Relaxed structures from a DFT study of O on C's site at the single Shockley stacking fault (4,2) on (0001) in SiC (P63mc)

They can include metastable forms and reference structures, such as a clean host or a free molecule. Learned potentials proposed many of the starting structures, and made any amorphous part.

A guest at one site (C143OSi144), relaxed in r2SCAN:
288
Lattice="9.2357 -5.3322 0 0 10.6644 0 -1.5393 -0.8887 30.214" pbc="T T T"
Si 4.618 -2.666 -0.003
Si 7.697 -2.666 -0.003
Si 0 0 -0.003
Si 3.079 0 -0.003
Si 6.157 0 -0.003
Si 1.539 2.666 -0.003
Si 4.618 2.666 -0.003
Si 7.697 2.666 -0.003
Si 0 5.332 -0.003
Si 3.079 5.332 -0.003
Si 6.157 5.332 -0.003
Si 1.54 7.998 -0.003
C 4.618 -2.667 1.889
C 7.697 -2.666 1.889
C 0 0 1.889
C 3.079 0 1.89
C 6.157 0 1.889
C 1.539 2.666 1.89
C 4.618 2.666 1.89
C 7.697 2.666 1.889
C 0 5.332 1.889
C 3.079 5.332 1.889
C 6.157 5.332 1.889
C 1.54 7.998 1.889
Si 6.157 -3.555 2.514
Si 1.539 -0.889 2.514
Si 4.618 -0.889 2.514
Si 7.696 -0.889 2.514
Si 0 1.777 2.514
Si 3.079 1.777 2.515
Si 6.157 1.777 2.514
Si 1.539 4.443 2.514
Si 4.618 4.443 2.514
Si 7.697 4.443 2.514
Si 0 7.109 2.514
Si 3.079 7.109 2.514
C 6.157 -3.555 4.4
C 1.54 -0.889 4.401
C 4.618 -0.889 4.401
C 7.696 -0.889 4.401
C 0 1.777 4.401
C 3.079 1.777 4.402
C 6.158 1.777 4.401
C 1.539 4.443 4.401
C 4.618 4.443 4.401
C 7.697 4.444 4.401
C 0 7.109 4.4
C 3.079 7.108 4.401
Si 7.696 -4.443 5.028
Si 3.079 -1.779 5.027
Si 6.157 -1.778 5.028
Si 1.539 0.888 5.028
Si 4.619 0.888 5.028
Si 7.697 0.889 5.028
Si -0.001 3.555 5.027
Si 3.079 3.555 5.028
Si 6.158 3.555 5.027
Si 1.539 6.221 5.028
Si 4.619 6.221 5.028
Si 0 8.886 5.028
C 7.695 -4.443 6.914
C 3.079 -1.78 6.913
C 6.157 -1.779 6.915
C 1.538 0.888 6.915
C 4.619 0.888 6.915
C 7.698 0.889 6.914
C -0.002 3.555 6.913
C 3.079 3.556 6.915
C 6.159 3.555 6.913
C 1.538 6.221 6.914
C 4.619 6.221 6.914
C 0 8.885 6.914
Si 4.618 -2.666 7.548
Si 7.697 -2.666 7.548
Si -0.004 -0.003 7.544
Si 3.079 -0.003 7.542
Si 6.161 -0.003 7.545
Si 1.537 2.667 7.542
Si 4.621 2.667 7.542
Si 7.697 2.666 7.548
Si 0 5.332 7.548
Si 3.079 5.336 7.545
Si 6.157 5.332 7.548
Si 1.54 7.998 7.548
C 4.618 -2.666 9.443
C 7.697 -2.667 9.443
C -0.006 -0.004 9.433
C 3.079 -0.007 9.433
C 6.163 -0.004 9.434
C 1.534 2.669 9.433
C 4.624 2.669 9.433
C 7.696 2.665 9.443
C 0 5.332 9.443
C 3.078 5.339 9.434
C 6.157 5.332 9.443
C 1.539 7.999 9.443
Si 1.54 0.889 10.046
Si 4.617 0.889 10.046
Si 3.079 3.553 10.046
Si 7.696 -4.443 10.067
Si 3.079 -1.779 10.067
Si 6.157 -1.779 10.067
Si 7.697 0.889 10.067
Si -0.001 3.555 10.067
Si 6.158 3.555 10.067
Si 1.538 6.221 10.067
Si 4.619 6.221 10.067
Si 0 8.886 10.067
C 1.514 0.874 11.936
C 4.642 0.875 11.936
C 3.079 3.582 11.936
C 7.696 -4.444 11.959
C 3.079 -1.774 11.961
C 6.157 -1.779 11.959
C 7.697 0.889 11.959
C 0.003 3.553 11.961
C 6.154 3.552 11.961
C 1.538 6.221 11.959
C 4.618 6.221 11.959
C 0 8.886 11.959
Si 3.077 1.776 12.265
Si 6.157 -3.555 12.582
Si 1.534 -0.888 12.584
Si 4.624 -0.888 12.584
Si 7.692 -0.887 12.585
Si -0.001 1.772 12.584
Si 6.158 1.772 12.584
Si 1.543 4.447 12.585
Si 4.614 4.447 12.584
Si 7.7 4.445 12.585
Si 0 7.109 12.582
Si 3.078 7.104 12.585
C 6.157 -3.555 14.477
C 1.549 -0.865 14.476
C 4.609 -0.867 14.476
C 7.696 -0.889 14.474
C 0.025 1.774 14.475
C 6.131 1.775 14.476
C 1.554 4.425 14.476
C 4.603 4.422 14.476
C 7.696 4.443 14.474
C 0 7.109 14.477
C 3.079 7.109 14.474
O 3.082 1.779 14.744
Si 4.61 -2.661 15.107
Si 7.706 -2.663 15.106
Si -0.002 -0.001 15.098
Si 6.16 -0.001 15.097
Si 7.688 2.669 15.107
Si 0.001 5.322 15.107
Si 3.079 5.335 15.097
Si 6.156 5.322 15.107
Si 1.547 8.004 15.106
Si 3.08 -0.072 15.16
Si 1.478 2.703 15.16
Si 4.677 2.7 15.161
C 4.619 -2.665 16.993
C 7.697 -2.668 16.993
C 0.002 0.001 16.991
C 3.079 0.001 17.011
C 6.156 0.001 16.991
C 1.541 2.665 17.011
C 4.617 2.665 17.012
C 7.696 2.665 16.993
C 0.001 5.332 16.993
C 3.079 5.33 16.991
C 6.156 5.332 16.993
C 1.539 7.999 16.993
Si 7.695 -4.443 17.625
Si 3.079 -1.784 17.627
Si 6.157 -1.779 17.625
Si 1.538 0.888 17.638
Si 4.62 0.887 17.639
Si 7.698 0.889 17.624
Si -0.006 3.558 17.627
Si 3.079 3.556 17.639
Si 6.163 3.558 17.628
Si 1.538 6.222 17.625
Si 4.619 6.221 17.624
Si 0 8.885 17.625
C 7.697 -4.444 19.518
C 3.079 -1.78 19.52
C 6.157 -1.777 19.518
C 1.538 0.888 19.525
C 4.619 0.888 19.525
C 7.696 0.888 19.518
C -0.002 3.555 19.52
C 3.079 3.556 19.525
C 6.159 3.556 19.521
C 1.54 6.22 19.518
C 4.618 6.22 19.518
C 0 8.887 19.518
Si 4.618 -2.667 20.144
Si 7.696 -2.666 20.144
Si -0.002 -0.001 20.146
Si 3.079 -0.002 20.147
Si 6.159 -0.001 20.146
Si 1.538 2.667 20.147
Si 4.62 2.667 20.147
Si 7.697 2.666 20.144
Si 0 5.333 20.144
Si 3.079 5.334 20.146
Si 6.158 5.333 20.144
Si 1.539 7.997 20.144
C 4.618 -2.667 22.031
C 7.696 -2.667 22.031
C -0.001 -0.001 22.032
C 3.079 -0.001 22.032
C 6.158 -0.001 22.032
C 1.539 2.666 22.032
C 4.618 2.666 22.032
C 7.697 2.665 22.031
C 0 5.332 22.031
C 3.079 5.333 22.032
C 6.157 5.332 22.031
C 1.539 7.998 22.031
Si 6.157 -3.555 22.663
Si 1.539 -0.889 22.663
Si 4.618 -0.889 22.663
Si 7.697 -0.889 22.663
Si 0 1.777 22.663
Si 3.079 1.777 22.663
Si 6.158 1.777 22.663
Si 1.539 4.444 22.663
Si 4.618 4.444 22.663
Si 7.696 4.443 22.663
Si 0 7.109 22.663
Si 3.079 7.11 22.663
C 6.157 -3.555 24.555
C 1.539 -0.889 24.555
C 4.618 -0.889 24.555
C 7.697 -0.889 24.555
C 0 1.777 24.555
C 3.079 1.777 24.555
C 6.157 1.777 24.555
C 1.539 4.443 24.555
C 4.618 4.443 24.555
C 7.696 4.443 24.555
C 0 7.109 24.555
C 3.079 7.11 24.555
Si 4.618 -2.666 25.18
Si 7.697 -2.667 25.18
Si 0 0 25.18
Si 3.079 0 25.18
Si 6.157 0 25.18
Si 1.539 2.666 25.18
Si 4.618 2.666 25.18
Si 7.697 2.666 25.18
Si 0 5.332 25.18
Si 3.079 5.332 25.18
Si 6.157 5.332 25.18
Si 1.539 7.998 25.18
C 4.618 -2.666 27.067
C 7.697 -2.667 27.067
C 0 0 27.067
C 3.079 0 27.067
C 6.157 0 27.067
C 1.539 2.666 27.067
C 4.618 2.666 27.067
C 7.697 2.666 27.067
C 0 5.332 27.067
C 3.079 5.332 27.067
C 6.157 5.332 27.067
C 1.539 7.998 27.067
Si 7.697 -4.444 27.693
Si 3.079 -1.778 27.693
Si 6.157 -1.778 27.693
Si 1.539 0.888 27.693
Si 4.618 0.888 27.693
Si 7.697 0.888 27.693
Si 0 3.554 27.693
Si 3.079 3.554 27.693
Si 6.157 3.554 27.693
Si 1.539 6.221 27.693
Si 4.618 6.221 27.693
Si 0 8.887 27.693
C 7.697 -4.444 29.58
C 3.079 -1.778 29.58
C 6.157 -1.778 29.58
C 1.539 0.888 29.58
C 4.618 0.888 29.58
C 7.697 0.888 29.58
C 0 3.554 29.58
C 3.079 3.554 29.58
C 6.157 3.554 29.58
C 1.539 6.22 29.58
C 4.618 6.221 29.58
C 0 8.887 29.58

A guest at one site (C143OSi144), relaxed in r2SCAN:
288
Lattice="9.2357 -5.3322 0 0 10.6644 0 -1.5393 -0.8887 30.214" pbc="T T T"
Si 9.235 -5.332 0.001
Si 4.617 -2.666 0.002
Si 7.695 -2.666 0.002
Si 3.077 0 0.001
Si 6.156 0 0.001
Si 9.235 0 0.002
Si 1.538 2.667 0.001
Si 4.617 2.667 0.001
Si 7.695 2.666 0.002
Si 3.077 5.333 0.001
Si 6.156 5.333 0.002
Si 1.538 7.999 0.002
C 4.619 -2.667 1.896
C 7.697 -2.667 1.896
C 0.001 -0.001 1.896
C 3.08 -0.001 1.896
C 6.158 -0.001 1.896
C 1.54 2.665 1.896
C 4.619 2.665 1.896
C 7.698 2.665 1.896
C 0.001 5.331 1.896
C 3.08 5.331 1.896
C 6.158 5.331 1.896
C 1.541 7.998 1.896
Si 6.159 -3.556 2.521
Si 1.541 -0.89 2.521
Si 4.619 -0.89 2.52
Si 7.698 -0.89 2.521
Si 0.002 1.776 2.521
Si 3.08 1.776 2.521
Si 6.159 1.776 2.52
Si 1.541 4.443 2.521
Si 4.619 4.442 2.521
Si 7.698 4.442 2.521
Si 0.002 7.109 2.521
Si 3.08 7.109 2.521
C 6.161 -3.558 4.41
C 1.543 -0.891 4.41
C 4.622 -0.891 4.409
C 7.7 -0.891 4.409
C 0.004 1.775 4.41
C 3.082 1.775 4.41
C 6.161 1.775 4.409
C 1.543 4.441 4.41
C 4.621 4.441 4.41
C 7.7 4.441 4.41
C 0.004 7.108 4.41
C 3.082 7.107 4.41
Si 7.701 -4.446 5.037
Si 3.083 -1.78 5.036
Si 6.161 -1.78 5.036
Si 1.543 0.886 5.036
Si 4.622 0.886 5.036
Si 7.701 0.886 5.036
Si 0.004 3.552 5.036
Si 3.082 3.552 5.036
Si 6.161 3.552 5.036
Si 1.544 6.218 5.037
Si 4.621 6.218 5.037
Si 0.004 8.885 5.037
C 7.703 -4.448 6.926
C 3.084 -1.781 6.924
C 6.163 -1.782 6.924
C 1.546 0.886 6.926
C 4.624 0.885 6.925
C 7.703 0.886 6.924
C 0.006 3.551 6.924
C 3.084 3.551 6.926
C 6.163 3.551 6.924
C 1.546 6.217 6.926
C 4.623 6.216 6.926
C 0.006 8.885 6.926
Si 4.623 -2.671 7.556
Si 7.703 -2.67 7.556
Si 0.008 -0.002 7.56
Si 3.085 -0.004 7.555
Si 6.165 -0.005 7.554
Si 1.545 2.663 7.557
Si 4.625 2.663 7.555
Si 7.703 2.663 7.556
Si 0.006 5.328 7.556
Si 3.085 5.326 7.56
Si 6.163 5.328 7.556
Si 1.546 7.995 7.556
C 4.624 -2.673 9.449
C 7.705 -2.671 9.448
C 6.169 -0.007 9.447
C 7.705 2.664 9.449
C 0.008 5.326 9.448
C 6.165 5.327 9.449
C 1.547 7.994 9.449
C 0.013 -0.001 9.459
C 3.088 -0.006 9.451
C 1.546 2.662 9.453
C 4.627 2.661 9.451
C 3.086 5.322 9.459
Si 7.702 -4.446 10.076
Si 3.086 -1.784 10.075
Si 6.165 -1.786 10.073
Si 1.556 0.89 10.08
Si 4.63 0.881 10.065
Si 7.708 0.886 10.073
Si 3.086 3.54 10.08
Si 0.006 3.551 10.078
Si 6.167 3.552 10.075
Si 1.544 6.217 10.076
Si 4.626 6.215 10.077
Si 0.009 8.883 10.077
C 7.703 -4.447 11.959
C 3.086 -1.782 11.964
C 6.166 -1.788 11.957
C 1.564 0.892 11.99
C 4.639 0.876 11.958
C 7.71 0.886 11.957
C 0.008 3.55 11.968
C 3.088 3.531 11.99
C 6.165 3.55 11.963
C 1.545 6.217 11.959
C 4.623 6.213 11.964
C 0.009 8.886 11.964
Si 3.115 1.756 12.525
Si 6.163 -3.561 12.594
Si 1.545 -0.894 12.59
Si 4.634 -0.904 12.584
Si 7.696 -0.889 12.59
Si 0.003 1.769 12.591
Si 6.178 1.771 12.584
Si 1.547 4.446 12.591
Si 4.625 4.441 12.59
Si 7.707 4.445 12.592
Si 0.008 7.107 12.594
Si 3.082 7.099 12.593
O 3.313 1.641 14.38
C 6.143 -3.559 14.481
C 1.554 -0.861 14.475
C 4.627 -0.895 14.471
C 7.681 -0.881 14.466
C -0.043 1.747 14.456
C 6.166 1.773 14.471
C 4.602 4.415 14.475
C 7.692 4.444 14.478
C 1.544 4.497 14.455
C -0.004 7.123 14.481
C 3.076 7.112 14.478
Si 4.612 -2.674 15.107
Si 7.697 -2.648 15.12
Si 3.105 -0.07 15.11
Si -0.005 -0.001 15.098
Si 6.162 -0.003 15.098
Si 4.688 2.676 15.109
Si 7.7 2.675 15.107
Si -0.016 5.321 15.12
Si 3.076 5.337 15.098
Si 6.154 5.328 15.108
Si 1.542 8.003 15.109
Si 1.121 2.909 15.271
C 4.606 -2.661 16.991
C 7.669 -2.669 17.006
C -0.007 0.008 16.987
C 3.074 0.025 16.965
C 6.15 0.004 16.989
C 1.535 2.668 17.046
C 4.593 2.657 16.964
C 7.685 2.673 16.991
C 3.068 5.333 16.987
C 6.144 5.334 16.991
C -0.011 5.357 17.006
C 1.531 8.007 16.991
Si 7.682 -4.438 17.627
Si 3.069 -1.772 17.609
Si 6.143 -1.777 17.629
Si 1.532 0.895 17.625
Si 4.612 0.891 17.623
Si 7.689 0.9 17.629
Si -0.027 3.57 17.61
Si 3.069 3.558 17.625
Si 6.147 3.56 17.609
Si 1.527 6.231 17.627
Si 4.607 6.226 17.623
Si -0.01 8.892 17.622
C 7.687 -4.44 19.52
C 3.068 -1.766 19.507
C 6.143 -1.769 19.521
C 1.529 0.892 19.516
C 4.606 0.895 19.512
C 7.682 0.896 19.521
C -0.02 3.566 19.521
C 3.071 3.562 19.515
C 6.141 3.558 19.507
C 1.531 6.227 19.52
C 4.607 6.228 19.516
C -0.012 8.892 19.516
Si 4.606 -2.658 20.139
Si 7.686 -2.658 20.143
Si -0.01 0.004 20.143
Si 3.067 0.007 20.141
Si 6.146 0.006 20.144
Si 1.523 2.675 20.136
Si 4.606 2.672 20.141
Si 7.684 2.672 20.139
Si -0.012 5.337 20.143
Si 3.069 5.339 20.143
Si 6.146 5.337 20.139
Si 1.529 8.005 20.138
C 4.607 -2.661 22.028
C 7.686 -2.662 22.032
C -0.008 0.005 22.03
C 3.07 0.005 22.028
C 6.147 0.005 22.031
C 1.53 2.671 22.027
C 4.609 2.67 22.028
C 7.686 2.672 22.028
C -0.009 5.339 22.032
C 3.07 5.337 22.03
C 6.148 5.336 22.027
C 1.531 8.004 22.027
Si 6.147 -3.551 22.66
Si 1.531 -0.884 22.661
Si 4.609 -0.884 22.661
Si 7.688 -0.884 22.661
Si -0.009 1.782 22.661
Si 3.069 1.783 22.66
Si 6.149 1.782 22.661
Si 1.53 4.448 22.661
Si 4.609 4.448 22.661
Si 7.688 4.449 22.661
Si -0.009 7.116 22.66
Si 3.07 7.114 22.661
C 6.15 -3.552 24.555
C 1.533 -0.885 24.555
C 4.611 -0.885 24.555
C 7.69 -0.885 24.556
C -0.006 1.781 24.555
C 3.072 1.781 24.554
C 6.151 1.781 24.555
C 1.533 4.447 24.555
C 4.611 4.447 24.555
C 7.69 4.447 24.555
C -0.006 7.114 24.555
C 3.072 7.113 24.555
Si 4.611 -2.663 25.18
Si 7.69 -2.663 25.18
Si -0.006 0.003 25.18
Si 3.073 0.003 25.18
Si 6.151 0.003 25.18
Si 1.533 2.669 25.18
Si 4.612 2.669 25.18
Si 7.69 2.67 25.18
Si -0.006 5.336 25.18
Si 3.072 5.335 25.18
Si 6.151 5.335 25.18
Si 1.533 8.002 25.18
C 4.614 -2.664 27.069
C 7.692 -2.664 27.069
C -0.004 0.002 27.069
C 3.075 0.002 27.069
C 6.153 0.002 27.069
C 1.535 2.668 27.069
C 4.614 2.668 27.069
C 7.692 2.668 27.069
C -0.004 5.334 27.069
C 3.075 5.334 27.069
C 6.153 5.334 27.069
C 1.535 8 27.069
Si 7.693 -4.442 27.695
Si 3.075 -1.776 27.696
Si 6.154 -1.776 27.695
Si 1.536 0.891 27.695
Si 4.614 0.891 27.696
Si 7.693 0.891 27.695
Si -0.004 3.557 27.695
Si 3.075 3.557 27.695
Si 6.153 3.557 27.696
Si 1.536 6.223 27.695
Si 4.614 6.223 27.696
Si -0.004 8.889 27.696
C 7.695 -4.443 29.584
C 3.077 -1.777 29.584
C 6.156 -1.777 29.584
C 1.538 0.889 29.584
C 4.616 0.889 29.584
C 7.695 0.889 29.584
C -0.002 3.555 29.584
C 3.077 3.555 29.584
C 6.156 3.555 29.584
C 1.538 6.222 29.584
C 4.616 6.222 29.584
C -0.001 8.888 29.584

A guest at one site (C143OSi144), relaxed in r2SCAN:
288
Lattice="9.2357 -5.3322 0 0 10.6644 0 -1.5393 -0.8887 30.214" pbc="T T T"
Si 7.696 -2.667 0
Si 0 -0.001 0
Si 3.079 -0.001 0
Si 6.157 -0.001 0
Si 1.54 2.665 0
Si 4.618 2.665 0
Si 7.697 2.665 0
Si 0 5.331 0
Si 3.079 5.331 0
Si 6.157 5.331 0
Si 1.54 7.997 0
Si 4.618 7.997 0
C 4.618 -2.672 1.894
C 7.696 -2.672 1.894
C 0 -0.005 1.894
C 3.079 -0.005 1.894
C 6.158 -0.005 1.894
C 1.539 2.661 1.894
C 4.618 2.661 1.894
C 7.697 2.66 1.894
C 0.001 5.326 1.893
C 3.079 5.326 1.894
C 6.157 5.326 1.893
C 1.54 7.993 1.894
Si 6.156 -3.562 2.517
Si 1.54 -0.895 2.517
Si 4.618 -0.895 2.517
Si 7.697 -0.895 2.517
Si 0 1.771 2.518
Si 3.079 1.771 2.518
Si 6.158 1.771 2.518
Si 1.54 4.437 2.518
Si 4.618 4.437 2.518
Si 7.697 4.437 2.517
Si 0.001 7.103 2.517
Si 3.079 7.103 2.518
C 6.156 -3.567 4.405
C 1.539 -0.899 4.405
C 4.618 -0.899 4.405
C 7.697 -0.9 4.405
C -0.001 1.768 4.405
C 3.079 1.767 4.406
C 6.158 1.768 4.405
C 1.54 4.433 4.406
C 4.618 4.433 4.406
C 7.697 4.433 4.405
C 0.002 7.098 4.405
C 3.079 7.098 4.406
Si 7.695 -4.455 5.03
Si 3.079 -1.79 5.03
Si 6.157 -1.79 5.03
Si 1.539 0.878 5.03
Si 4.619 0.878 5.03
Si 7.698 0.878 5.03
Si 0 3.544 5.032
Si 3.079 3.544 5.032
Si 6.158 3.544 5.032
Si 1.541 6.208 5.034
Si 4.617 6.208 5.034
Si 0 8.874 5.03
C 7.694 -4.458 6.916
C 3.079 -1.795 6.916
C 6.158 -1.796 6.916
C 1.538 0.874 6.917
C 4.62 0.874 6.917
C 7.699 0.874 6.916
C 0.001 3.541 6.921
C 3.079 3.54 6.921
C 6.157 3.541 6.921
C 1.541 6.204 6.925
C 4.616 6.204 6.925
C -0.001 8.868 6.916
Si 7.699 -2.683 7.55
Si -0.005 -0.019 7.541
Si 3.079 -0.018 7.541
Si 6.163 -0.019 7.541
Si 7.694 2.649 7.55
Si 4.618 -2.683 7.55
Si 1.54 2.653 7.55
Si 4.618 2.653 7.55
Si 0 5.318 7.555
Si 3.079 5.312 7.561
Si 6.158 5.318 7.555
Si 1.539 7.982 7.55
C 4.619 -2.686 9.444
C 7.702 -2.686 9.444
C -0.01 -0.027 9.427
C 3.079 -0.021 9.428
C 6.168 -0.027 9.427
C 1.539 2.647 9.445
C 4.619 2.647 9.445
C 7.691 2.646 9.444
C 1.539 7.978 9.444
C -0.001 5.317 9.451
C 3.079 5.304 9.465
C 6.159 5.317 9.451
Si 1.524 0.859 10.034
Si 4.633 0.859 10.033
Si 7.702 -4.46 10.075
Si 3.079 -1.796 10.063
Si 6.163 -1.8 10.064
Si 7.691 0.872 10.075
Si 0.001 3.539 10.076
Si 3.079 3.521 10.088
Si 6.156 3.539 10.076
Si 1.538 6.203 10.079
Si 4.619 6.203 10.079
Si -0.006 8.864 10.064
C 6.169 -1.804 11.95
C 1.514 0.845 11.903
C 4.643 0.844 11.903
C -0.011 8.861 11.95
C 7.713 -4.455 11.968
C 3.079 -1.795 11.951
C 7.68 0.877 11.968
C 0.004 3.545 11.965
C 3.079 3.486 12.017
C 6.153 3.545 11.965
C 1.539 6.204 11.966
C 4.618 6.204 11.966
Si 3.079 1.647 12.453
Si 6.172 -3.573 12.592
Si 1.525 -0.924 12.566
Si 4.633 -0.924 12.566
Si 7.696 -0.899 12.592
Si 0.027 1.772 12.597
Si 6.131 1.772 12.597
Si 1.536 4.431 12.607
Si 4.621 4.431 12.607
Si 7.697 4.433 12.592
Si -0.014 7.091 12.592
Si 3.079 7.096 12.591
O 3.08 1.234 14.084
C 6.205 -3.549 14.48
C 1.511 -0.94 14.46
C 4.647 -0.94 14.46
C 7.69 -0.875 14.479
C 0.115 1.806 14.495
C 6.043 1.806 14.495
C 1.524 4.516 14.48
C 4.633 4.515 14.48
C 7.703 4.457 14.479
C -0.047 7.115 14.48
C 3.079 7.127 14.48
Si 3.079 -0.157 15.03
Si 4.649 -2.688 15.102
Si 7.752 -2.65 15.108
Si 0.022 0.014 15.104
Si 6.135 0.014 15.104
Si 7.641 2.683 15.108
Si -0.023 5.352 15.11
Si 3.079 5.366 15.105
Si 6.18 5.352 15.11
Si 1.509 7.977 15.102
Si 1.67 2.807 15.205
Si 4.487 2.806 15.205
C 3.079 0.044 16.916
C 4.622 -2.654 16.989
C 7.705 -2.649 16.996
C 0.005 0.016 16.992
C 6.153 0.016 16.992
C 7.688 2.683 16.996
C 3.079 5.347 16.999
C -0.006 5.351 17
C 6.164 5.351 17
C 1.535 8.01 16.988
C 1.529 2.702 17.064
C 4.628 2.702 17.064
Si 7.702 -4.424 17.628
Si 3.079 -1.757 17.598
Si 6.16 -1.762 17.621
Si 1.538 0.913 17.617
Si 4.619 0.913 17.617
Si 7.691 0.908 17.628
Si -0.01 3.579 17.648
Si 6.167 3.579 17.648
Si 1.538 6.235 17.63
Si 4.62 6.235 17.63
Si -0.003 8.902 17.621
Si 3.079 3.578 17.667
C 7.7 -4.424 19.522
C 3.079 -1.752 19.499
C 6.158 -1.761 19.516
C 1.545 0.905 19.514
C 4.613 0.905 19.514
C 7.693 0.909 19.522
C -0.007 3.579 19.538
C 3.079 3.581 19.548
C 6.165 3.579 19.538
C 1.539 6.239 19.524
C 4.619 6.239 19.524
C 0 8.904 19.516
Si 4.617 -2.646 20.137
Si 0.003 0.017 20.142
Si 3.079 0.018 20.143
Si 6.154 0.017 20.142
Si 1.537 2.685 20.149
Si 4.62 2.685 20.149
Si 1.54 8.018 20.137
Si 7.695 -2.647 20.151
Si 7.698 2.685 20.15
Si -0.003 5.353 20.152
Si 3.079 5.354 20.157
Si 6.161 5.353 20.152
C 7.694 -2.652 22.036
C 4.616 -2.65 22.028
C 0.001 0.014 22.031
C 3.079 0.014 22.03
C 6.156 0.014 22.031
C 1.538 2.678 22.036
C 4.62 2.678 22.036
C 7.699 2.68 22.036
C 0 5.349 22.038
C 3.079 5.35 22.04
C 6.157 5.349 22.037
C 1.542 8.015 22.028
Si 6.155 -3.539 22.666
Si 1.54 -0.875 22.663
Si 4.618 -0.875 22.663
Si 7.696 -0.874 22.665
Si -0.001 1.79 22.665
Si 3.079 1.79 22.664
Si 6.159 1.79 22.665
Si 1.539 4.457 22.666
Si 4.618 4.457 22.666
Si 7.697 4.458 22.665
Si 0.002 7.125 22.666
Si 3.079 7.126 22.665
C 6.156 -3.544 24.559
C 1.539 -0.879 24.557
C 4.618 -0.879 24.557
C 7.696 -0.879 24.558
C -0.001 1.786 24.559
C 3.079 1.786 24.558
C 6.158 1.786 24.559
C 1.539 4.453 24.559
C 4.618 4.453 24.559
C 7.697 4.453 24.558
C 0.002 7.12 24.559
C 3.079 7.121 24.558
Si 4.617 -2.656 25.183
Si 7.696 -2.657 25.182
Si 0 0.009 25.182
Si 3.079 0.009 25.182
Si 6.157 0.009 25.182
Si 1.539 2.674 25.182
Si 4.618 2.674 25.182
Si 7.697 2.675 25.182
Si 0 5.341 25.182
Si 3.079 5.341 25.182
Si 6.157 5.341 25.182
Si 1.54 8.008 25.183
C 4.618 -2.661 27.071
C 7.696 -2.661 27.07
C 0 0.005 27.07
C 3.079 0.004 27.07
C 6.157 0.004 27.07
C 1.539 2.671 27.07
C 4.618 2.671 27.07
C 7.697 2.671 27.07
C 0 5.337 27.07
C 3.079 5.337 27.07
C 6.157 5.337 27.07
C 1.54 8.003 27.071
Si 7.697 -4.44 27.696
Si 3.079 -1.773 27.697
Si 6.157 -1.774 27.696
Si 1.54 0.892 27.696
Si 4.618 0.892 27.696
Si 7.697 0.893 27.696
Si 0 3.559 27.696
Si 3.079 3.559 27.696
Si 6.157 3.559 27.696
Si 1.539 6.225 27.696
Si 4.618 6.225 27.696
Si 0 8.891 27.696
C 7.697 -4.444 29.584
C 3.079 -1.778 29.584
C 6.157 -1.778 29.584
C 1.54 0.888 29.584
C 4.618 0.888 29.584
C 7.697 0.888 29.584
C 0 3.554 29.583
C 3.079 3.554 29.583
C 6.157 3.554 29.583
C 1.54 6.22 29.583
C 4.618 6.221 29.584
C 0 8.887 29.584
